Relaxed structures: AgNb on amorphous HfO2

The learned potential PET-MAD made the oxide and the electrode by melting and quenching. DFT then relaxed the atoms toward forces of 0.1 eV/Å.

A periodic stack of oxide and electrode (Ag35Hf42Nb34O84), relaxed in r2SCAN:
195
Lattice="10.5 0 0 0 10.5 0 0 0 27.1705" pbc="T T T"
Hf 6.303 4.2 0.094
Hf 1.498 1.618 0.277
O 8.24 5.456 0.528
Hf 0.28 8.809 0.581
Hf 8.163 1.364 0.73
O 10.032 2.311 0.802
O 6.218 2.328 1.159
O 1.624 10.297 1.192
O 0.354 4.896 1.304
O 9.391 10.132 1.266
O 7.234 7.561 1.641
O 1.867 7.879 1.558
O 2.78 5.536 1.832
O 4.378 9.83 1.817
O 7.074 10.436 1.947
O 6.042 4.939 2.024
O 9.944 7.619 2.032
O 1.725 2.509 2.16
O 8.222 3.443 2.35
Hf 7.876 5.719 2.543
Hf 10.257 3.409 2.675
Hf 1.154 6.281 2.711
Hf 8.398 8.918 2.715
Hf 2.651 9.332 2.798
O 4.461 1.707 3.126
Hf 6.062 3.179 3.078
Hf 5.654 0.087 3.344
O 9.727 5.287 3.524
Hf 2.751 2.563 3.846
O 1.909 0.407 3.865
O 1.493 4.305 4.019
O 8.15 7.145 3.98
O 1.838 7.821 4.096
O 9.782 2.197 4.191
O 9.466 9.797 4.219
O 6.835 1.706 4.271
O 4.484 3.826 4.335
O 4.277 9.38 4.288
O 6.879 9.315 4.466
O 7.266 4.516 4.6
Hf 0.316 0.7 5.078
Hf 8.919 5.947 5.415
O 1.652 2.289 5.612
Hf 8.016 2.722 5.646
O 5.567 6.597 5.687
O 0.449 6.189 5.771
Hf 5.18 8.497 5.879
Hf 5.075 4.723 6.021
Hf 8.309 9.482 5.959
Hf 1.19 4.258 6.111
Hf 1.498 7.925 6.09
O 8.928 0.953 6.222
O 9.487 4.063 6.202
O 0.474 9.57 6.325
O 3.081 4.844 6.359
O 8.71 7.618 6.518
O 3.341 8.287 6.578
O 6.381 3.25 6.806
O 6.495 9.671 6.97
Ag 9.223 0.822 8.424
Ag 3.473 0.783 8.48
Ag 3.073 3.732 8.569
Ag 7.601 7.463 8.678
Ag 10.321 8.361 8.652
Nb 5.782 2.532 8.784
Ag 2.229 6.36 8.779
Ag 5.216 5.888 8.912
Ag 4.027 8.45 8.869
Nb 6.299 10.482 9.003
Ag 10.182 5.54 9.22
Ag 0.43 2.884 9.29
Ag 1.026 0.036 9.807
Ag 7.573 5.037 10.103
Nb 7.951 2.245 10.432
Nb 8.594 10.062 10.736
Nb 6.134 8.495 10.822
Nb 3.023 2.184 10.867
Nb 5.099 3.884 11.007
Nb 1.336 7.851 11.043
Nb 9.159 7.437 11.133
Nb 1.749 4.614 11.235
Nb 3.457 9.863 11.226
Ag 3.975 6.725 11.344
Nb 5.761 0.951 11.815
Nb 9.635 4.173 11.938
Nb 0.697 1.78 11.981
Ag 7.247 6.281 12.675
Nb 0.103 9.546 12.725
Nb 8.715 1.337 13.091
Nb 6.976 3.436 13.078
Nb 7.471 9.204 13.133
Nb 10.367 6.526 13.222
Nb 4.009 3.214 13.401
Nb 4.794 8.748 13.408
Nb 3.06 0.694 13.559
Ag 2.759 5.821 13.571
Nb 2.14 8.518 13.93
Nb 1.03 3.564 14.084
Ag 5.344 5.91 14.441
Nb 5.838 0.944 14.587
Nb 8.866 4.544 14.784
Ag 0.611 0.781 14.994
Ag 8.452 7.294 15.168
Ag 8.741 9.989 15.504
Nb 0.866 5.814 15.617
Nb 8.212 2.197 15.657
Ag 6.183 8.745 15.792
Nb 5.828 3.412 15.851
Nb 3.012 2.119 15.966
Nb 3.178 7.418 16.167
Nb 0.53 8.395 16.211
Nb 3.572 9.961 16.156
Nb 3.545 4.645 16.286
Ag 0.186 3.215 16.897
Ag 6.352 6.136 17.032
Ag 6.324 0.781 17.473
Ag 9.241 6.292 17.628
Ag 1.169 0.591 17.742
Ag 7.953 3.833 17.906
Ag 8.044 8.809 17.956
Ag 9.003 1.075 18.17
Ag 1.407 6.122 18.37
Ag 5.23 8.689 18.351
Ag 3.84 0.872 18.588
Ag 5.189 3.424 18.584
Ag 2.374 3.465 18.611
Ag 2.442 8.762 18.619
Ag 4.139 6.088 18.758
O 7.526 5.37 19.79
O 0.582 6.51 20.613
Hf 7.332 7.161 20.614
O 2.754 2.267 20.657
O 5.375 7.447 20.823
Hf 2.087 0.437 21.077
O 7.717 1.768 21.09
O 9.634 3.968 21.118
O 8.911 8.403 21.067
O 2.421 8.872 21.131
O 0.105 10.363 21.097
O 5.487 3.235 21.248
Hf 7.702 3.884 21.198
O 4.188 0.158 21.296
Hf 0.424 8.292 21.389
O 6.617 9.823 21.458
Hf 0.753 4.843 21.676
O 2.909 5.209 21.828
Hf 5.875 1.223 21.871
Hf 8.59 10.431 21.939
Hf 4.53 8.792 21.963
Hf 3.6 3.326 22.106
O 7.511 6.045 22.253
O 1.44 3.117 22.618
O 1.941 0.463 23.11
O 7.685 3.756 23.223
O 9.497 1.367 23.279
O 4.5 1.926 23.325
O 0.808 5.832 23.438
O 0.578 8.404 23.389
O 7.054 0.924 23.501
O 3.235 7.999 23.566
O 8.623 9.345 23.601
O 5.008 6.163 23.701
Hf 2.911 5.89 23.771
O 5.377 9.23 23.77
Hf 0.659 1.959 24.006
Hf 6.917 5.531 24.095
O 3.324 3.974 24.213
Hf 1.991 9.475 24.546
Hf 8.029 2.371 24.67
O 7.007 7.592 24.742
Hf 7.135 9.772 24.779
Hf 10.251 7.128 24.881
O 9.901 3.184 24.999
O 6.183 3.632 25.126
O 8.708 5.728 25.209
Hf 4.865 7.691 25.158
Hf 4.447 2.589 25.29
O 1.108 0.666 25.585
O 5.691 0.966 25.719
O 3.277 6.421 25.757
O 1.056 8.391 25.892
O 3.584 9.29 25.854
O 8.214 0.646 26.023
O 0.655 5.866 26.138
O 5.974 6.015 26.281
O 9.189 8.18 26.38
O 1.494 3.446 26.533
O 6.083 8.887 26.56
O 8.021 3.149 26.653
Hf 9.873 4.35 26.684
O 3.425 1.468 26.783
Hf 7.515 7.225 26.841
O 4.271 3.977 26.915
Hf 2.544 5.093 27.127
Hf 4.681 10.39 27.055

A periodic stack of oxide and electrode (Ag35Hf42Nb34O84), relaxed in r2SCAN:
195
Lattice="10.5 0 0 0 10.5 0 0 0 26.8883" pbc="T T T"
O 6.931 0.821 0.028
O 9.618 0.06 0.17
Hf 2.804 1.765 0.232
O 1.533 5.751 0.437
O 8.471 3.285 0.554
Hf 5.841 6.871 0.552
Hf 5.371 10.218 0.634
Hf 6.497 2.726 0.679
O 1.348 8.331 0.941
O 4.218 8.499 0.906
O 4.025 6.093 1.041
O 6.859 8.683 1.073
O 9.663 5.368 1.246
O 4.662 1.663 1.326
O 9.423 8.131 1.388
O 2.097 0.376 1.575
Hf 10.431 3.481 1.603
Hf 0.104 9.884 1.758
O 1.99 2.942 1.902
O 7.225 6.156 1.909
Hf 0.417 6.75 2.042
Hf 3.572 4.382 2.096
O 5.538 3.987 2.183
O 10.307 1.56 2.355
O 7.081 2.096 2.634
O 5.43 10.205 2.677
O 8.722 10.018 2.848
Hf 7.83 8.078 2.879
O 0.828 4.897 3.082
Hf 3.934 8.795 3.136
O 2.271 7.443 3.205
Hf 1.967 1.39 3.405
Hf 7.16 4.547 3.388
O 5.561 7.712 3.464
O 9.01 3.574 3.612
Hf 8.691 1.321 3.708
Hf 5.339 1.53 3.702
O 3.597 2.749 3.726
O 9.537 7.128 3.695
O 0.878 10.015 3.726
O 3.661 5.298 3.836
O 3.538 0.156 4.124
O 7.272 6.07 4.643
O 5.956 3.61 4.713
O 0.83 2.27 4.763
O 6.945 0.889 4.869
Hf 0.287 4.14 4.869
O 7.594 8.57 4.881
Hf 2.602 6.657 5.062
O 3.779 8.364 5.232
O 9.371 0.502 5.466
Hf 4.065 3.919 5.451
Hf 5.813 7.432 5.577
Hf 0.427 9.579 5.627
O 2.041 4.738 5.683
Hf 8.967 6.952 5.735
O 0.838 7.549 5.678
O 4.5 1.753 5.853
O 4.466 5.953 6.047
O 9.65 5.146 6.114
Hf 7.699 10.1 6.312
Hf 3.964 10.401 6.29
O 5.743 9.4 6.468
O 1.965 10.39 6.453
O 9.318 8.789 6.683
Ag 6.631 2.986 6.902
O 7.256 7.013 7.04
Ag 1.868 1.608 8.06
Ag 3.111 4.259 8.212
Ag 0.386 4.381 8.278
Ag 4.17 6.989 8.519
Ag 0.799 7.588 8.486
Ag 9.77 1.539 8.744
Ag 7.053 1.325 8.949
Ag 8.264 3.93 8.85
Nb 7.136 6.632 9.087
Ag 8.879 9.188 9.066
Ag 2.924 9.478 9.077
Nb 5.597 4.314 9.335
Nb 4.096 1.89 9.795
Nb 5.915 9.499 9.838
Ag 2.197 6.019 10.205
Ag 9.833 5.895 10.374
Nb 1.724 3.07 10.455
Nb 1.048 0.488 10.886
Nb 5.348 7.273 11.028
Ag 9.31 3.12 11.209
Nb 0.574 8.649 11.186
Nb 8.76 0.273 11.286
Nb 5.958 1.959 11.598
Nb 7.041 4.875 11.566
Nb 4.006 10.027 11.596
Nb 4.253 4.587 11.717
Nb 8.285 7.788 11.671
Ag 2.906 7.371 12.522
Nb 3.017 2.156 12.588
Ag 1.417 4.851 12.69
Nb 6.729 9.609 12.685
Ag 9.283 5.316 13.225
Nb 0.308 2.102 13.263
Nb 2.153 9.936 13.549
Nb 7.839 1.934 13.619
Nb 6.26 6.397 13.6
Nb 9.65 10.073 13.611
Ag 0.415 7.479 13.797
Nb 5.42 3.612 13.915
Nb 4.984 0.838 14.076
Nb 4.886 8.522 14.385
Ag 3.349 5.676 14.569
Nb 8.067 7.886 14.796
Ag 0.764 3.981 15.315
Ag 7.909 4.439 15.343
Nb 1.366 0.957 15.563
Nb 3.481 2.873 15.615
Nb 7.264 10.221 15.668
Nb 9.159 1.761 15.979
Nb 2.385 8.271 15.982
Nb 6.308 2.203 16.212
Ag 10.345 6.432 16.249
Nb 10.31 9.357 16.15
Nb 4.068 0.03 16.426
Ag 5.268 5.155 16.533
Ag 5.799 8.037 16.968
Ag 2.436 5.417 17.298
Ag 7.762 6.159 17.393
Ag 1.49 2.74 17.793
Ag 9.731 4.232 17.751
Nb 2.093 10.393 18.041
Ag 8.306 8.761 18.172
Ag 4.336 2.536 18.304
Ag 6.141 0.215 18.431
Ag 9.776 0.618 18.452
Ag 3.546 7.812 18.468
Ag 0.732 7.853 18.496
Ag 7.713 2.613 18.583
O 2.568 0.537 20.049
O 10.292 6.433 20.036
O 7.187 4.371 20.06
O 7.53 7.849 20.388
Hf 8.276 6.043 20.453
Hf 1.218 2.002 20.607
O 5.455 9.949 20.74
O 1.658 3.932 20.925
O 9.915 1.725 21.17
O 4.568 2.728 21.374
Hf 4.037 0.589 21.452
Hf 0.898 5.779 21.569
Hf 6.286 3.889 21.752
Hf 6.87 9.019 21.842
O 8.929 9.706 21.941
O 9.431 5.401 22.051
O 6.882 5.787 22.119
O 2.954 5.868 22.112
O 2.291 1.765 22.367
O 3.004 9.439 22.477
O 7.795 2.972 22.617
Hf 3.051 3.744 22.576
Hf 8.814 1.087 22.708
O 6.859 0.438 22.793
O 0.983 7.502 22.753
O 5.261 7.861 22.915
O 4.952 4.486 23.327
Hf 3.213 7.55 23.257
O 0.953 4.532 23.407
O 7.951 7.976 23.424
Hf 9.978 8.669 23.413
O 4.475 0.787 23.512
Hf 9.255 4.249 23.636
O 0.385 10.461 23.783
Hf 6.598 6.673 23.994
O 9.809 2.396 24.061
Hf 2.756 0.023 24.241
O 2.965 3.38 24.565
O 7.607 4.944 24.581
Hf 6.149 0.709 24.728
O 8.412 0.293 24.773
O 2.609 6.174 24.977
O 2.879 8.663 25.014
Hf 4.772 4.325 25.341
O 9.781 8.382 25.323
O 9.967 5.017 25.419
O 5.098 6.462 25.45
Hf 10.276 1.111 25.49
O 5.881 2.638 25.468
Hf 1.478 4.59 25.474
O 6.223 9.363 25.539
O 1.69 0.729 25.784
O 4.142 0.507 25.995
O 7.543 7.068 26.101
Hf 8.222 9.129 26.298
O 0.677 2.859 26.606
Hf 8.335 5.244 26.614
Hf 2.737 7.357 26.739
O 6.292 4.734 26.82
O 3.48 3.749 26.875

A periodic stack of oxide and electrode (Ag35Hf42Nb34O84), relaxed in r2SCAN:
195
Lattice="10.5 0 0 0 10.5 0 0 0 27.0167" pbc="T T T"
Hf 0.991 0.777 0.217
O 0.377 9.369 0.359
O 9.052 0.854 0.52
Hf 4.58 5.932 0.477
O 2.784 7.76 0.51
O 7.113 9.408 0.641
Hf 7.669 4.047 0.668
O 9.033 7.623 0.737
O 6.747 5.779 0.839
Hf 3.649 3.067 1.09
O 5.199 1.434 1.186
Hf 0.769 7.592 1.226
O 9.603 3.779 1.643
O 5.148 7.572 1.595
O 2.389 10.459 1.65
O 1.733 3.674 1.707
Hf 7.199 7.624 1.699
Hf 3.98 9.257 1.811
O 4.139 4.896 2.111
O 0.517 1.304 2.161
O 7.242 2.869 2.217
Hf 9.047 1.687 2.423
O 0.425 6.161 2.637
O 0.014 8.703 2.959
O 7.564 0.535 3.104
Hf 5.823 1.673 3.143
O 3.957 2.588 3.104
O 2.641 8.425 3.212
Hf 0.558 4.184 3.369
O 6.985 8.546 3.417
Hf 1.19 10.302 3.392
O 4.753 10.277 3.399
O 7.722 6.148 3.482
O 9.285 2.977 4.033
Hf 4.136 4.43 4.08
O 9.874 0.472 4.273
O 2.301 5.196 4.28
Hf 9.92 7.159 4.262
O 6.048 3.518 4.477
O 4.749 6.345 4.543
O 1.218 2.792 4.747
Hf 7.96 4.473 4.743
Hf 2.752 7.189 4.745
O 9.882 5.218 4.849
Hf 7.804 9.986 4.864
O 2.426 0.342 4.96
Hf 6.564 7.219 4.991
O 6.134 1.018 5.172
O 8.573 8.151 5.326
O 0.936 7.533 5.41
Hf 4.435 10.095 5.438
Hf 9.655 1.921 5.815
O 6.167 9.035 5.829
O 3.934 3.444 5.935
O 3.586 8.417 6.021
Hf 2.384 2.031 6.14
O 7.18 5.693 6.087
O 7.906 3.017 6.266
O 8.579 0.41 6.448
Hf 5.787 2.568 6.426
O 4.215 1.1 6.772
O 0.663 1.804 7.115
Ag 0.716 7.355 7.782
Ag 3.886 7.177 8.069
Ag 0.41 10.163 8.197
Ag 3.749 4.399 8.401
Ag 6.347 5.62 8.384
Ag 7.833 0.558 8.582
Ag 6.171 8.639 8.778
Ag 0.77 3.609 8.908
Ag 9.11 5.58 8.934
Ag 8.958 8.358 8.985
Ag 5.039 0.789 9.062
Ag 2.336 1.131 9.74
Ag 2.269 8.769 9.674
Ag 1.88 5.985 9.842
Ag 5.707 3.34 10.079
Ag 8.524 2.883 10.254
Nb 4.957 6.504 10.694
Ag 9.744 10.452 10.71
Ag 2.888 3.649 10.939
Nb 6.984 0.354 11.176
Nb 7.41 7.952 11.336
Nb 4.681 9.215 11.294
Ag 10.16 5.051 11.357
Ag 0.069 7.725 11.389
Ag 0.459 2.39 11.504
Nb 7.26 5.335 11.754
Nb 4.372 1.322 12.023
Ag 1.645 10.128 12.082
Nb 3.032 7.241 12.26
Nb 6.806 2.704 12.795
Nb 4.516 4.617 12.986
Nb 9.09 1.256 13.27
Nb 1.711 4.913 13.385
Nb 9.031 9.108 13.445
Nb 5.836 7.473 13.456
Nb 2.275 2.059 13.623
Nb 6.446 10.399 13.714
Nb 8.841 6.491 13.842
Nb 9.428 3.928 13.877
Nb 1.246 7.818 14.062
Nb 3.596 9.756 14.102
Nb 6.518 4.875 14.749
Nb 4.883 2.116 14.762
Nb 0.724 10.369 14.845
Nb 3.834 6.682 15.105
Nb 0.284 2.515 15.517
Nb 3.178 4.051 15.707
Nb 7.496 2.247 15.751
Nb 0.845 5.646 15.852
Nb 7.203 7.655 15.87
Nb 8.615 10.378 15.969
Nb 9.983 8.053 16.189
Nb 5.471 10.044 16.222
Nb 2.695 1.26 16.335
Nb 8.667 4.993 16.403
Nb 2.564 8.812 16.505
Ag 5.365 5.304 17.283
Ag 5.007 2.564 17.594
Ag 0.439 10.332 17.847
Ag 2.748 6.148 17.935
Ag 9.394 2.174 17.991
Ag 1.253 3.71 17.953
Ag 5.026 7.941 18.102
Ag 6.971 0.762 18.425
Ag 10.217 6.216 18.438
Ag 8.444 8.899 18.419
Ag 4.027 0.023 18.627
Ag 7.272 3.699 18.726
Ag 7.402 6.41 18.753
O 1.125 0.28 20.166
O 3.369 5.314 20.273
O 3.927 1.653 20.428
O 0.459 6.952 20.523
Hf 1.485 5.18 20.612
O 8.91 8.748 20.744
Hf 0.481 9.05 20.964
O 7.618 1.346 21.142
O 1.255 3.195 21.129
O 4.696 7.792 21.128
Hf 5.069 5.805 21.151
O 6.062 3.859 21.266
Hf 2.208 1.397 21.391
Hf 5.686 1.784 21.569
O 9.508 4.723 21.69
O 5.926 10.228 21.878
O 7.036 6.089 22.041
Hf 9.082 6.835 21.952
Hf 8.041 10.03 22.007
O 2.143 9.568 22.215
Hf 4.242 9.286 22.281
O 1.747 5.282 22.623
O 10.005 10.296 22.574
Hf 7.646 4.15 22.666
O 0.096 7.888 22.704
O 3.864 0.978 22.824
O 4.472 5.904 23.049
O 7.628 8.3 23.012
Hf 0.41 3.719 23.068
O 1.466 1.971 23.363
O 6.483 2.489 23.355
O 9.119 2.943 23.725
O 8.994 5.902 23.771
Hf 6.288 7.004 23.962
O 4.85 8.624 24.032
Hf 0.661 9.286 24.047
O 6.661 4.897 24.346
O 3.748 3.551 24.415
Hf 2.832 5.524 24.407
Hf 3.046 1.58 24.618
O 2.097 7.486 24.567
O 1.081 4.429 24.853
Hf 5.639 3.301 25.022
O 2.361 10.138 25.119
O 9.853 8.265 25.172
O 7.72 0.152 25.324
O 10.31 0.255 25.335
O 4.973 1.343 25.287
Hf 8.994 1.846 25.42
O 4.515 6.604 25.546
O 7.314 7.354 25.626
Hf 3.484 8.45 25.641
Hf 9.097 6.441 25.661
O 7.224 2.501 26.316
O 9.022 4.502 26.271
O 0.148 2.466 26.394
Hf 8.92 9.441 26.579
Hf 6.132 0.46 26.67
O 2.652 1.939 26.683
O 2.838 4.889 26.717
O 0.409 6.265 26.795
O 4.581 9.657 26.88
O 5.247 3.946 26.981
Hf 0.777 4.293 26.966

A periodic stack of oxide and electrode (Ag35Hf42Nb34O84), relaxed in r2SCAN:
195
Lattice="10.5 0 0 0 10.5 0 0 0 26.4657" pbc="T T T"
Hf 3.29 8.767 0.02
Hf 8.228 4.022 0.129
Hf 8.628 8.584 0.159
Hf 5.99 1.337 0.257
Hf 5.65 6.262 0.324
O 2.058 10.431 0.487
O 4.587 10.233 0.781
O 1.558 5.068 1.024
O 7.141 10.304 0.98
O 9.838 7.156 1.072
O 6.969 7.78 1.081
O 1.839 7.608 1.171
O 7.611 2.264 1.278
O 2.391 2.675 1.276
O 4.199 4.876 1.31
O 10.413 1.674 1.516
O 4.355 7.606 1.552
O 4.861 2.181 1.725
O 9.484 4.313 1.689
O 6.84 4.913 1.742
O 9.625 9.525 1.682
Hf 2.934 0.848 2.099
Hf 8.658 0.772 2.152
Hf 5.811 9.158 2.22
Hf 2.912 6.169 2.331
Hf 0.802 3.461 2.358
Hf 0.32 8.082 2.664
Hf 5.207 3.81 2.912
O 1.597 9.85 2.919
O 4.338 10.376 3.237
Hf 8.308 4.957 3.314
O 7.301 10.209 3.398
O 1.963 4.685 3.525
O 9.687 6.556 3.633
O 1.763 1.879 3.663
O 4.487 5.656 3.758
O 1.964 7.252 3.804
O 6.867 3.578 4.042
O 9.449 0.993 4.085
O 9.823 3.788 4.114
O 5.546 8.301 4.06
O 4.32 2.869 4.523
O 10.144 8.927 4.543
Hf 0.805 0.098 4.56
O 7.381 6.334 4.652
Hf 7.887 0.106 5.237
Hf 4.501 9.8 5.15
Hf 1.691 5.826 5.25
Hf 5.416 6.599 5.296
O 2.7 0.16 5.462
Hf 9.026 7.341 5.463
O 5.972 0.551 5.614
Hf 2.67 2.272 5.673
Hf 9.82 2.936 5.892
O 7.993 2.04 6.049
Hf 5.967 2.742 5.981
O 0.633 1.473 6.115
O 1.363 3.917 6.081
O 5.641 4.717 6.201
O 0.249 6.697 6.236
O 4.314 8.133 6.213
O 7.976 8.896 6.165
O 3.147 5.858 6.614
O 4.235 1.94 6.891
Ag 8.083 5.038 7.29
Ag 6.826 7.488 8.009
Nb 2.046 4.537 8.073
Nb 4.78 5.135 8.096
Nb 3.758 7.394 8.122
Ag 0.94 8.084 8.164
Ag 9.604 10.114 8.489
Ag 9.286 2.864 8.694
Ag 1.104 1.479 8.762
Nb 3.757 2.558 8.818
Nb 10.261 5.67 9.041
Ag 6.533 3.059 9.058
Ag 5.518 9.693 9.219
Ag 2.874 10.035 9.185
Ag 7.366 5.558 9.909
Ag 7.622 0.777 10.039
Ag 8.393 8.325 10.199
Nb 0.963 3.672 10.524
Nb 2.132 6.554 10.527
Nb 5.038 7.114 10.498
Nb 0.711 8.911 10.79
Nb 3.85 4.346 10.851
Ag 8.613 3.347 11.246
Nb 10.125 0.786 11.329
Nb 5.061 1.644 11.255
Nb 9.834 6.097 11.537
Nb 2.4 1.73 11.654
Nb 3.335 8.923 11.813
Ag 6.354 9.506 11.832
Ag 6.463 4.389 12.315
Ag 7.283 6.962 12.434
Ag 7.607 1.231 12.883
Nb 4.083 6.252 12.877
Nb 1.769 4.561 13.034
Nb 9.214 9.249 12.966
Nb 0.938 7.248 13.224
Nb 10.356 2.583 13.274
Nb 1.483 10.222 13.448
Nb 4.306 0.305 13.544
Nb 4.436 3.184 13.56
Nb 9.093 5.09 13.964
Ag 5.696 8.308 14.196
Nb 2.29 2.212 14.718
Ag 7.277 3.02 14.826
Nb 2.919 7.904 14.775
Ag 6.001 5.584 14.914
Nb 8.57 7.458 14.955
Nb 9.852 0.786 15.134
Ag 7.061 10.423 15.319
Nb 3.014 5.049 15.397
Nb 0.328 8.852 15.687
Nb 0.431 6.09 15.819
Nb 0.162 3.482 15.94
Ag 4.958 1.741 15.965
Ag 2.439 0.048 16.398
Ag 4.726 9.243 16.618
Nb 8.062 5.048 16.828
Ag 8.3 2.207 17.327
Ag 6.83 7.813 17.291
Ag 4.614 6.129 17.481
Ag 8.774 9.944 17.516
Ag 2.896 2.696 17.565
Ag 2.363 7.897 17.622
Ag 0.401 1.25 17.829
Ag 5.765 3.646 17.77
Ag 9.435 7.329 17.863
Ag 6.244 0.562 18.089
Ag 1.931 5.164 18.133
Nb 9.683 4.452 18.543
Hf 6.859 6.013 19.723
O 0.244 7.428 19.687
O 5.112 0.239 20.148
O 1.111 0.819 20.061
O 3.983 2.741 20.127
O 3.091 9.221 20.053
O 8.761 5.459 20.355
O 4.894 6.503 20.392
Hf 1.014 9.121 20.353
Hf 3.122 0.838 20.547
O 9.877 3.185 20.466
O 7.006 7.944 20.466
O 6.365 4.115 20.62
Hf 3.869 4.729 20.725
O 7.839 1.782 20.841
Hf 4.985 8.635 20.805
O 9.648 9.835 20.772
O 1.982 5.237 20.86
Hf 5.83 1.963 21.107
Hf 0.225 6.169 21.251
Hf 9.993 1.387 21.384
Hf 8.218 3.799 21.595
Hf 8.156 8.967 21.932
O 1.233 7.815 21.995
O 2.094 10.355 22.12
O 6.218 9.684 22.17
O 4.081 1.376 22.281
O 9.164 7.314 22.283
O 4.328 4.291 22.549
O 4.115 8.301 22.626
O 1.176 2.295 22.721
O 9.985 5.03 22.822
O 8.83 0.131 22.936
O 6.554 2.371 22.957
O 9.165 2.624 22.998
O 7.245 4.953 23.144
Hf 2.23 8.803 23.43
Hf 2.673 1.305 23.782
O 7.323 8.069 23.945
Hf 5.601 3.93 24.001
Hf 8.524 6.33 23.987
Hf 5.547 9.124 24.036
Hf 0.238 3.578 24.118
Hf 8.079 1.343 24.281
O 1.177 10.406 24.435
O 3.65 9.942 24.6
O 6.377 0.287 24.9
O 1.706 4.904 24.913
O 4.106 2.515 24.962
O 9.711 7.621 25.131
O 2.046 7.713 25.134
O 1.575 2.375 25.292
O 9.489 2.478 25.448
O 9.668 5.023 25.389
O 4.632 5.063 25.39
O 6.818 2.884 25.486
O 4.962 7.842 25.554
O 7.278 5.691 25.715
O 9.101 10.468 25.724
Hf 0.41 0.839 26.093
Hf 3.006 3.887 26.124
Hf 0.684 6.455 26.09
